Relaxed surfaces of SO4F2C (P42cm)

Miller indices refer to the conventional cell with roughly a = 4.3 Å, c = 12.2 Å. A slab's termination, or an adsorbate's site, needn't be the most stable one. Unless it was free, the lattice is the bulk crystal's, which may come from another functional.

A (001) slab (2 C, 4 F, 8 O and 2 S atoms), relaxed in r2SCAN+rVV10 with the first 6 atoms held:
16
Lattice="4.2765 0 0 0 4.2765 0 0 0 23.6089" pbc="T T F"
O 1.317 1.317 10.746
C 2.138 2.138 10.733
O 2.959 2.959 10.746
F 3.466 0.811 12.863
F 0.811 3.466 12.863
S 0 0 13.899
F 0.809 0.809 6.765
F 3.468 3.468 6.765
S 0 0 7.818
O 3.39 0.887 8.452
O 0.887 3.39 8.452
O 0.887 0.887 14.533
O 3.39 3.39 14.533
O 2.959 1.317 16.836
C 2.138 2.138 16.834
O 1.317 2.959 16.836

A (100) slab (6 C, 12 F, 24 O and 6 S atoms), relaxed in r2SCAN+rVV10:
48
Lattice="4.2765 0 0 0 12.1257 0 0 0 28.1988" pbc="T T F"
O 3.632 0.761 6.762
F 0.966 11.12 6.751
S 0.163 12.118 7.616
F 3.547 11.045 8.29
O 1.029 0.506 8.601
O 2.871 2.921 8.947
O 1.38 8.981 8.923
C 2.062 2.921 9.778
C 2.157 8.973 9.785
O 1.251 2.944 10.611
O 2.942 8.981 10.64
O 3.362 0.6 11.017
O 0.799 6.723 11.045
F 3.398 5.032 11.169
F 0.776 11.044 11.17
S 4.236 12.112 11.933
S 4.219 6.076 11.956
O 0.837 0.658 12.805
F 0.779 5.054 12.757
F 3.414 11.106 12.772
O 3.348 6.72 12.855
O 2.915 2.91 13.254
O 1.278 8.968 13.298
C 2.096 2.894 14.077
C 2.096 8.957 14.122
O 1.278 2.905 14.9
O 2.915 8.973 14.945
O 3.348 0.658 15.344
F 3.414 5.043 15.427
O 0.837 6.721 15.394
F 0.779 11.117 15.442
S 4.219 0.013 16.243
S 4.236 6.049 16.266
F 0.776 4.981 17.028
F 3.398 11.095 17.03
O 0.799 0.66 17.153
O 3.362 6.663 17.182
O 2.942 2.918 17.559
O 1.251 9.007 17.588
C 2.157 2.911 18.414
C 2.062 8.984 18.421
O 1.38 2.919 19.276
O 2.871 8.983 19.252
O 1.029 6.569 19.598
F 3.547 4.982 19.909
S 0.163 6.055 20.582
F 0.966 5.057 21.448
O 3.632 6.824 21.437

A (001) slab (2 C, 4 F, 8 O and 2 S atoms), relaxed in r2SCAN+rVV10 with the first 6 atoms held:
16
Lattice="4.2765 0 0 0 4.2765 0 0 0 23.4736" pbc="T T F"
S 0 0 9.967
O 0.885 0.885 10.611
O 3.392 3.392 10.611
O 2.959 1.317 12.876
C 2.138 2.138 12.863
O 1.317 2.959 12.876
O 1.317 1.317 6.725
C 2.138 2.138 6.725
O 2.959 2.959 6.725
F 3.467 0.81 8.918
F 0.81 3.467 8.918
F 0.81 0.81 15.006
F 3.467 3.467 15.006
S 0 0 16.055
O 3.392 0.885 16.696
O 0.885 3.392 16.696

A (102) slab (6 C, 12 F, 24 O and 6 S atoms), relaxed in r2SCAN+rVV10 with the first 16 atoms held:
48
Lattice="4.2765 0 0 0 14.8388 0 0 0 22.9432" pbc="T T F"
F 0.811 7.066 10.295
F 3.466 14.485 10.295
O 1.317 4.11 10.813
O 2.959 11.529 10.813
O 0.885 1.062 11.203
O 3.392 8.482 11.203
C 2.138 3.625 11.476
C 2.138 11.045 11.476
S 0 0.026 11.554
F 3.466 6.132 11.619
S 0 7.446 11.554
F 0.811 13.551 11.619
O 2.959 3.163 12.155
O 1.317 10.583 12.155
O 3.392 0.043 12.649
O 0.885 7.462 12.649
F 3.436 2.138 6.761
F 0.841 9.558 6.761
O 1.354 6.622 7.297
O 2.923 14.041 7.297
O 0.802 3.588 7.701
O 3.474 11.007 7.701
S 4.229 2.517 8.034
C 2.143 6.112 7.98
S 0.047 9.936 8.034
C 2.133 13.532 7.98
F 0.806 1.226 8.067
F 3.471 8.646 8.067
O 2.944 5.622 8.661
O 1.332 13.041 8.661
O 3.344 2.481 9.126
O 0.933 9.901 9.126
F 0.817 4.572 13.82
F 3.46 11.992 13.82
O 1.273 1.64 14.337
O 3.003 9.059 14.337
O 3.37 5.988 14.665
O 0.907 13.407 14.665
C 2.067 1.134 15.02
C 2.21 8.554 15.02
F 3.417 3.638 15.077
S 4.236 4.947 15.054
F 0.86 11.057 15.077
S 0.041 12.367 15.054
O 2.863 0.645 15.707
O 1.414 8.065 15.707
O 0.794 4.961 16.184
O 3.482 12.38 16.184

A (101) slab (6 C, 12 F, 24 O and 6 S atoms), relaxed in r2SCAN+rVV10 with the first 20 atoms held:
48
Lattice="4.2765 0 0 0 12.8578 0 0 0 26.5338" pbc="T T F"
F 0.811 7.885 10.833
O 3.392 3.188 10.974
O 3.392 9.494 11.322
O 1.317 11.775 11.668
S 0 8.593 11.942
O 1.317 5.181 12.136
F 3.466 7.346 12.362
F 3.466 0.745 12.85
C 2.138 4.895 12.906
O 0.885 8.906 12.991
O 0.885 2.354 13.339
O 2.959 4.635 13.684
S 0 1.453 13.959
O 2.959 10.899 14.152
F 0.811 0.206 14.379
F 0.811 6.463 14.866
C 2.138 10.613 14.922
O 3.392 1.766 15.007
O 3.392 8.072 15.355
O 1.317 10.353 15.701
F 0.97 9.437 6.723
O 3.649 11.115 7.308
S 0.176 10.107 7.869
O 1.397 6.704 8.047
F 3.557 8.88 8.165
F 3.446 2.196 8.799
C 2.177 6.391 8.849
O 1.05 10.277 8.96
O 0.823 3.849 9.271
O 2.968 6.097 9.645
S 4.258 2.913 9.901
O 2.962 12.362 10.138
F 0.839 1.683 10.281
C 2.143 12.055 10.902
S 4.265 7.159 15.977
O 1.283 3.783 16.205
F 3.444 5.914 16.372
F 3.483 12.139 16.935
C 2.081 3.468 16.99
O 0.86 7.459 17.04
O 0.933 0.875 17.35
O 2.88 3.174 17.776
S 0.068 12.84 18.012
O 3.013 9.442 18.247
F 0.888 11.587 18.395
C 2.236 9.099 19.041
O 3.514 0.309 19.098
O 1.465 8.764 19.839

A (103) slab (8 C, 16 F, 32 O and 8 S atoms), relaxed in r2SCAN+rVV10 with the first 28 atoms held:
64
Lattice="4.2765 0 0 0 17.6531 0 0 0 26.401" pbc="T T F"
F 3.466 0.814 10.851
O 3.392 3.2 10.908
S 0 2.114 11.047
O 2.959 6.264 11.13
F 3.466 9.264 11.206
C 2.138 5.658 11.684
O 0.885 1.914 12.123
O 1.317 5.071 12.257
F 0.811 8.086 12.32
O 0.885 10.472 12.377
S 0 9.387 12.516
O 1.317 13.536 12.598
F 0.811 16.537 12.675
C 2.138 12.93 13.152
O 3.392 9.187 13.592
O 2.959 12.343 13.726
O 3.392 0.092 13.845
F 3.466 15.359 13.789
S 0 16.66 13.985
O 2.959 3.156 14.067
F 3.466 6.156 14.144
C 2.138 2.55 14.621
O 0.885 16.459 15.061
O 1.317 1.963 15.195
F 0.811 4.978 15.257
O 0.885 7.364 15.314
S 0 6.279 15.454
O 1.317 10.428 15.536
F 0.815 4.989 6.786
F 3.444 3.896 7.935
O 3.436 6.289 7.914
S 0.011 5.184 8.098
O 2.914 9.376 8.188
F 3.434 12.37 8.229
C 2.117 8.742 8.748
O 0.893 4.997 9.175
O 1.31 8.125 9.307
F 0.806 11.23 9.339
O 0.802 13.618 9.422
S 4.228 12.504 9.551
O 1.345 16.668 9.63
F 0.803 1.985 9.727
C 2.134 16.036 10.203
O 3.344 12.264 10.616
O 2.935 15.422 10.776
F 0.824 13.412 15.65
C 2.131 9.817 16.1
O 3.387 6.078 16.523
O 2.951 9.224 16.663
F 3.433 12.256 16.717
O 3.373 14.641 16.746
S 4.246 13.552 16.936
O 3.019 0.082 17.02
F 3.486 3.065 17.129
C 2.221 17.114 17.593
O 0.808 13.361 18.046
F 0.878 1.92 18.208
O 0.936 4.307 18.216
O 1.423 16.505 18.173
S 0.063 3.219 18.414
O 1.255 7.433 18.437
C 2.058 6.842 19.033
O 3.5 3.037 19.525
O 2.859 6.256 19.635

A (203) slab (12 C, 24 F, 48 O and 12 S atoms), relaxed in r2SCAN+rVV10 with the first 39 atoms held:
96
Lattice="4.2765 0 0 0 27.436 0 0 0 26.3378" pbc="T T F"
O 1.317 11.909 11.032
O 3.392 16.235 10.974
F 3.466 7.425 11.068
C 2.138 4.922 11.246
O 0.885 2.345 11.301
F 0.811 20.902 11.525
O 2.959 25.394 11.471
S 0 1.362 11.781
O 0.885 8.876 11.919
F 0.811 0.066 12.013
O 2.959 4.55 11.977
O 3.392 22.422 12.246
C 2.138 24.999 12.191
O 1.317 18.035 12.416
F 3.466 13.543 12.47
S 0 21.439 12.726
O 3.392 1.517 12.864
O 1.317 24.627 12.923
F 3.466 20.143 12.958
C 2.138 17.64 13.136
O 0.885 15.063 13.191
F 0.811 6.184 13.415
O 2.959 10.676 13.361
S 0 14.08 13.671
O 0.885 21.594 13.809
F 0.811 12.785 13.903
O 2.959 17.268 13.868
O 3.392 7.704 14.136
C 2.138 10.281 14.081
O 1.317 3.318 14.306
F 3.466 26.261 14.36
S 0 6.721 14.616
F 3.466 5.426 14.848
O 1.317 9.909 14.813
O 3.392 14.235 14.754
C 2.138 2.922 15.026
O 0.885 0.345 15.081
F 0.811 18.902 15.305
O 2.959 23.395 15.251
F 3.34 2.945 6.734
O 0.655 4.531 7.545
O 2.903 0.074 7.64
F 0.844 22.967 7.69
S 4.13 3.454 7.962
F 0.753 2.201 8.09
O 3.478 24.524 8.443
C 2.121 27.086 8.387
O 1.359 20.108 8.608
F 3.445 15.575 8.676
S 0.048 23.499 8.905
O 3.254 3.469 9.064
F 3.469 22.224 9.092
O 1.329 26.679 9.131
C 2.149 19.684 9.346
O 0.83 17.13 9.388
F 0.828 8.15 9.64
O 2.926 12.7 9.557
S 4.259 16.117 9.874
O 0.93 23.595 9.996
F 0.832 14.839 10.068
O 2.951 19.28 10.081
O 3.424 9.698 10.321
C 2.128 12.293 10.296
O 1.323 5.319 10.52
F 3.468 0.823 10.576
S 0.014 8.712 10.828
S 0.009 26.789 15.563
O 0.887 6.877 15.696
O 2.959 2.543 15.754
F 0.828 25.498 15.773
O 3.366 20.404 15.992
C 2.171 22.985 16.002
O 1.272 16.046 16.224
F 3.47 11.508 16.29
S 4.237 19.417 16.494
F 3.421 18.12 16.676
O 3.413 26.931 16.656
O 1.381 22.595 16.754
O 0.918 13.025 16.937
C 2.066 15.628 16.963
F 0.798 4.11 17.243
O 3.001 8.66 17.184
S 0.052 12.045 17.462
O 0.804 19.566 17.608
F 0.872 10.751 17.659
O 2.863 15.229 17.704
O 3.346 5.625 17.884
C 2.204 8.238 17.917
O 1.266 1.252 18.149
S 4.211 4.646 18.411
F 3.391 3.349 18.604
O 3.495 12.21 18.581
O 1.405 7.833 18.654
C 2.043 0.8 18.887
O 0.764 4.809 19.533
O 2.814 0.356 19.629

A (201) slab (10 C, 20 F, 40 O and 10 S atoms), relaxed in r2SCAN+rVV10 with the first 33 atoms held:
80
Lattice="4.2765 0 0 0 24.6256 0 0 0 25.415" pbc="T T F"
O 0.885 17.96 10.555
C 2.138 1.74 10.765
F 3.466 10.04 10.88
O 1.317 7.867 11.012
O 0.885 11.682 11.245
S 0 17.172 11.315
F 0.811 22.263 11.389
O 1.317 1.611 11.576
O 3.392 23.93 11.608
C 2.138 7.711 11.818
F 0.811 16.01 11.933
O 2.959 13.838 12.064
O 3.392 17.653 12.298
F 3.466 3.608 12.442
S 0 23.142 12.368
O 2.959 7.582 12.628
O 0.885 5.276 12.661
C 2.138 13.682 12.871
F 3.466 21.981 12.986
O 1.317 19.809 13.117
S 0 4.488 13.42
O 0.885 23.623 13.351
F 0.811 9.579 13.495
O 3.392 11.246 13.714
O 1.317 13.553 13.681
C 2.138 19.653 13.923
F 0.811 3.326 14.039
O 2.959 1.154 14.17
O 3.392 4.968 14.403
S 0 10.458 14.473
F 3.466 15.549 14.548
O 2.959 19.523 14.734
O 0.885 17.217 14.767
O 1.428 8.579 6.653
F 0.972 23.071 7.089
O 3.645 0.196 7.38
C 2.195 8.476 7.516
O 2.847 14.52 7.734
S 0.175 23.924 8.102
F 3.425 4.345 8.178
O 0.795 6.058 8.41
O 2.969 8.384 8.378
C 2.073 14.42 8.592
F 3.557 22.763 8.602
O 1.403 20.592 8.86
S 4.223 5.227 9.164
O 1.045 24.278 9.151
F 0.834 10.296 9.301
O 1.292 14.334 9.448
O 3.422 11.972 9.472
F 0.8 4.073 9.742
C 2.193 20.423 9.694
O 2.954 1.898 9.953
O 3.342 5.661 10.172
S 0.012 11.188 10.257
F 3.465 16.297 10.333
O 2.992 20.271 10.522
C 2.152 0.996 14.989
F 3.465 9.3 15.092
O 1.297 7.146 15.26
O 0.879 10.943 15.459
S 0.023 16.405 15.53
F 0.747 21.466 15.741
O 1.347 0.861 15.815
O 3.259 23.077 15.774
C 2.1 6.96 16.08
F 0.854 15.233 16.094
O 3.01 13.121 16.32
O 3.447 16.867 16.549
S 4.129 22.368 16.626
F 3.53 2.77 16.807
O 1.01 4.389 16.835
O 2.903 6.797 16.901
C 2.234 12.9 17.157
F 3.332 21.209 17.263
O 0.659 22.948 17.621
S 0.147 3.677 17.691
O 1.463 12.691 17.997
F 0.951 2.521 18.325
O 3.616 4.25 18.688

A (113) slab (10 C, 20 F, 40 O and 10 S atoms), relaxed in r2SCAN+rVV10 with the first 38 atoms held:
80
Lattice="6.048 0 0 3.024 15.1437 0 0 0 27.4967" pbc="T T F"
F 1.146 5.258 11.35
F 4.902 5.258 11.35
O 4.887 10.229 11.292
C 6.048 10.219 11.284
O 7.209 10.229 11.292
O 6.048 7.353 11.355
O 6.048 2.447 11.574
F 3.024 12.611 11.643
S 6.048 6.088 11.971
C 6.048 1.741 12.495
S 3.024 12.754 13.181
O 6.048 1.056 13.433
O 6.048 5.854 13.358
F 3.024 11.238 13.479
O 4.275 13.27 13.567
O 7.821 13.27 13.567
O 1.863 8.418 13.714
C 3.024 8.407 13.706
O 4.185 8.418 13.714
F 1.878 3.447 13.771
F 4.17 3.447 13.771
O 3.024 5.542 13.776
O 3.024 0.636 13.995
F 6.048 10.8 14.064
S 3.024 4.276 14.392
C 6.048 15.073 14.916
S 6.048 10.943 15.603
O 3.024 4.043 15.78
F 6.048 9.426 15.9
O 6.048 14.388 15.854
O 4.797 11.458 15.989
O 7.299 11.458 15.989
O 4.887 6.606 16.135
C 6.048 6.595 16.127
O 7.209 6.606 16.135
F 1.146 1.635 16.193
F 4.902 1.635 16.193
O 6.048 3.73 16.198
F 6.048 1.012 6.762
S 6.048 1.289 8.287
O 1.25 1.841 8.622
O 4.798 1.841 8.622
F 3.024 14.942 8.699
C 3.024 12.022 8.842
O 4.185 12.037 8.837
O 7.911 12.037 8.837
F 1.877 7.056 8.889
F 4.171 7.056 8.889
O 3.024 9.146 8.988
O 3.024 4.289 9.241
F 6.048 14.415 9.189
S 3.024 7.856 9.549
C 3.024 3.537 10.126
S 6.048 14.575 10.729
O 3.024 7.567 10.925
O 3.024 2.804 11.025
F 6.048 13.062 11.043
O 4.796 15.095 11.104
O 7.3 15.095 11.104
F 3.024 9 16.514
O 3.024 13.99 16.463
S 6.048 2.466 16.82
C 3.024 13.274 17.378
S 3.024 9.112 18.059
O 6.048 2.233 18.205
O 3.024 1.919 18.309
F 3.024 7.593 18.326
O 3.024 12.574 18.303
O 4.275 9.621 18.456
O 7.821 9.621 18.456
O 1.863 4.766 18.602
C 3.024 4.759 18.597
O 4.185 4.766 18.602
O 6.048 12.245 18.717
F 4.902 15.026 18.809
F 7.194 15.026 18.809
S 3.024 0.839 19.214
C 6.048 11.615 19.694
O 3.024 0.964 20.613
O 6.048 11.001 20.677

A (210) slab (12 C, 24 F, 48 O and 12 S atoms), relaxed in r2SCAN+rVV10 with the first 37 atoms held:
96
Lattice="9.5627 0 0 0 12.1257 0 0 0 26.4071" pbc="T T F"
F 3.463 7.097 10.987
O 3.429 11.479 11.086
O 7.795 9.214 11.223
F 8.475 1.034 11.449
O 8.376 5.416 11.416
O 3.236 3.151 11.667
S 0 6.061 11.812
S 0 12.123 11.812
O 6.327 3.151 11.957
F 1.088 1.034 12.174
O 1.187 5.416 12.207
O 1.767 9.214 12.401
O 6.133 11.479 12.538
F 6.1 7.097 12.637
C 2.869 3.164 12.768
C 2.869 9.227 12.768
F 9.2 7.097 12.899
O 9.167 11.479 12.999
O 3.97 9.214 13.135
O 4.551 5.416 13.329
F 4.65 1.034 13.362
O 8.974 3.151 13.579
S 5.738 6.061 13.724
S 5.738 12.123 13.724
O 2.502 3.151 13.869
F 6.825 1.034 14.087
O 6.924 5.416 14.12
O 7.505 9.214 14.314
F 2.275 7.097 14.549
O 2.308 11.479 14.45
C 8.606 3.164 14.681
C 8.606 9.227 14.681
F 5.375 7.097 14.812
O 5.342 11.479 14.911
O 0.145 9.214 15.048
O 0.726 5.416 15.241
F 0.825 1.034 15.274
F 7.958 7.214 6.803
F 6.54 0.463 7.212
O 6.809 10.208 7.304
F 8.652 11.738 7.389
O 6.563 5.398 7.486
O 9.546 2.508 7.912
S 7.687 6.146 7.883
S 7.237 11.403 7.91
O 8.925 5.6 8.275
O 9.444 9.152 8.566
O 4.156 11.47 8.695
F 4.254 7.2 8.833
C 0.982 9.177 8.938
C 0.241 2.851 8.991
F 7.241 7.144 8.979
O 2.085 9.189 9.296
O 7.219 11.646 9.299
O 2.71 5.467 9.401
F 2.66 1.006 9.535
O 7.019 3.161 9.741
S 3.871 6.116 9.86
S 3.779 12.121 9.884
O 0.51 3.17 10.075
F 4.848 1.064 10.207
O 5.054 5.467 10.267
O 5.598 9.243 10.473
O 0.396 11.48 10.625
F 0.362 7.098 10.726
C 6.675 3.169 10.85
C 6.695 9.241 10.852
O 5.203 3.18 15.46
S 1.933 0.02 15.632
S 1.9 6.078 15.645
O 8.242 3.154 15.783
F 3.021 1.072 15.944
O 3.077 5.435 16.074
O 3.612 9.146 16.196
O 8.103 11.523 16.291
F 8.057 7.148 16.528
C 4.869 3.192 16.572
C 4.691 9.189 16.622
F 1.514 7.121 16.712
O 1.583 11.517 16.841
O 5.769 9.221 17.052
O 6.362 5.621 17.246
F 6.511 0.842 17.333
S 7.735 12.04 17.55
O 1.406 2.919 17.588
S 7.606 6.159 17.629
O 4.532 3.18 17.682
F 8.721 1.047 17.904
O 8.725 5.398 18.016
C 1.702 3.797 18.29
O 0.218 9.127 18.321
F 7.354 7.226 18.709
C 1.319 9.27 18.659
O 7.505 11.274 18.705
O 1.993 4.678 18.986
O 2.418 9.402 19.009

A (110) slab (8 C, 16 F, 32 O and 8 S atoms), relaxed in r2SCAN+rVV10:
64
Lattice="6.048 0 0 0 12.1257 0 0 0 25.1739" pbc="T T F"
O 0 0.784 6.877
F 0 4.929 6.871
O 3.024 8.97 6.934
O 1.249 6.656 7.944
O 4.799 6.656 7.944
O 1.863 2.942 8.044
C 3.024 2.936 8.05
O 4.185 2.942 8.044
S 0 6.007 7.971
F 1.147 11.132 7.994
F 4.901 11.132 7.994
S 0 0.044 8.071
C 3.024 8.942 8.093
F 0 5.025 9.165
O 3.024 8.943 9.256
O 0 0.587 9.371
O 3.024 0.63 9.818
F 3.024 5.026 9.931
O 0 8.966 9.863
C 0 8.956 11.024
C 0 2.908 11.074
O 1.161 2.921 11.074
O 4.887 2.921 11.074
S 3.024 6.071 11.069
O 1.772 6.714 11.063
O 4.275 6.714 11.063
F 1.879 11.088 11.089
F 4.169 11.088 11.089
S 3.024 12.124 11.076
F 3.024 5.045 12.224
O 0 8.973 12.185
O 3.024 0.659 12.319
O 0 0.659 12.855
F 0 5.045 12.95
O 3.024 8.973 12.989
O 1.863 2.921 14.1
C 3.024 2.908 14.1
O 4.185 2.921 14.1
S 0 6.071 14.105
O 1.251 6.714 14.111
O 4.796 6.714 14.111
C 3.024 8.956 14.15
F 1.145 11.088 14.085
F 4.903 11.088 14.085
S 0 12.124 14.097
F 0 5.026 15.243
O 3.024 8.966 15.311
O 0 0.63 15.355
O 3.024 0.587 15.803
O 0 8.943 15.918
F 3.024 5.025 16.009
S 3.024 0.044 17.103
C 0 2.936 17.124
O 1.161 2.942 17.13
O 4.887 2.942 17.13
C 0 8.942 17.081
S 3.024 6.007 17.203
O 1.775 6.656 17.23
O 4.273 6.656 17.23
F 1.877 11.132 17.18
F 4.171 11.132 17.18
O 0 8.97 18.24
O 3.024 0.784 18.297
F 3.024 4.929 18.303

A (112) slab (8 C, 16 F, 32 O and 8 S atoms), relaxed in r2SCAN+rVV10 with the first 30 atoms held:
64
Lattice="6.048 0 0 0 13.5503 0 0 0 27.3196" pbc="T T F"
O 1.773 1.955 11.282
O 4.275 1.955 11.282
O 0 4.5 11.254
F 3.024 13.49 11.558
F 0 13.163 12.212
C 0 3.97 12.287
C 3.024 10.745 12.287
O 1.863 10.757 12.293
O 4.185 10.757 12.293
O 0 8.172 12.401
O 3.024 7.939 12.869
F 1.878 5.877 13.238
F 4.17 5.877 13.238
O 0 3.464 13.332
S 0 0.029 13.701
S 3.024 6.804 13.701
O 1.251 0.605 13.988
O 4.797 0.605 13.988
O 3.024 3.151 13.96
F 0 12.14 14.264
F 3.024 11.814 14.918
C 3.024 2.62 14.993
C 0 9.396 14.993
O 1.161 9.408 14.999
O 4.887 9.408 14.999
O 3.024 6.822 15.107
O 0 6.589 15.575
F 1.146 4.527 15.944
F 4.902 4.527 15.944
O 3.024 2.114 16.038
F 0 2.209 6.797
S 0 2.755 8.246
O 1.25 3.356 8.48
O 4.798 3.356 8.48
O 3.024 5.864 8.595
F 0 1.362 8.921
F 3.024 0.965 9.505
C 3.024 5.31 9.615
C 0 12.111 9.557
O 1.161 12.125 9.551
O 4.887 12.125 9.551
O 0 9.347 10.195
F 1.146 7.276 10.503
F 4.902 7.276 10.503
O 3.024 4.779 10.648
S 3.024 1.379 10.995
S 0 8.191 10.996
S 0 5.455 16.411
S 3.024 12.196 16.419
O 0 1.841 16.594
O 1.775 12.77 16.72
O 4.273 12.77 16.72
F 3.024 10.75 16.951
C 0 1.335 17.641
O 0 5.472 17.817
O 1.863 8.016 17.758
C 3.024 8.009 17.753
O 4.185 8.016 17.758
O 3.024 5.142 17.978
O 0 0.851 18.694
F 1.88 3.262 18.916
F 4.168 3.262 18.916
S 3.024 4.288 19.099
O 3.024 4.721 20.436

A (111) slab (8 C, 16 F, 32 O and 8 S atoms), relaxed in r2SCAN+rVV10 with the first 26 atoms held:
64
Lattice="6.048 0 0 3.024 12.4971 0 0 0 26.6204" pbc="T T F"
F 6.048 3.139 11.018
F 4.902 9.299 11.373
F 7.194 9.299 11.373
S 6.048 10.304 11.624
F 3.024 2.962 11.727
O 3.024 6.964 11.987
O 1.161 0.63 12.328
O 4.887 0.63 12.328
C 6.048 0.617 12.324
O 6.048 6.794 12.668
O 6.048 10.626 12.993
S 3.024 3.69 13.091
O 1.773 4.315 13.246
O 4.275 4.315 13.246
O 3.024 10.5 13.5
C 6.048 6.5 13.791
F 3.024 2.407 13.952
F 4.17 8.567 14.307
F 7.926 8.567 14.307
S 3.024 9.572 14.558
F 6.048 2.23 14.662
O 6.048 6.232 14.921
O 4.887 12.396 15.262
C 6.048 12.383 15.258
O 7.209 12.396 15.262
O 3.024 6.062 15.602
O 6.048 6.323 7.512
O 3.024 12.074 7.716
C 6.048 7.17 8.306
F 4.17 10.084 8.382
F 7.926 10.084 8.382
S 3.024 11.073 8.703
F 6.048 3.497 8.753
O 6.048 8.016 9.1
O 1.863 1.375 9.411
C 3.024 1.368 9.417
O 4.185 1.375 9.411
O 3.024 7.476 9.722
S 6.048 4.331 10.042
O 1.246 4.983 10.145
O 4.802 4.983 10.145
O 3.024 11.296 10.093
O 6.048 11.233 10.566
C 3.024 7.207 10.853
O 3.024 9.897 15.926
S 6.048 2.934 16.041
O 1.249 3.56 16.204
O 4.799 3.56 16.204
O 6.048 9.716 16.363
C 3.024 5.741 16.72
F 6.048 1.639 16.877
F 4.901 7.846 17.306
F 7.195 7.846 17.306
S 6.048 8.87 17.49
F 3.024 1.457 17.642
O 3.024 5.443 17.84
C 3.024 11.66 18.216
O 4.185 11.663 18.221
O 7.911 11.663 18.221
O 6.048 9.292 18.829
S 3.024 2.128 19.042
O 1.773 2.747 19.221
O 4.275 2.747 19.221
F 3.024 0.811 19.848
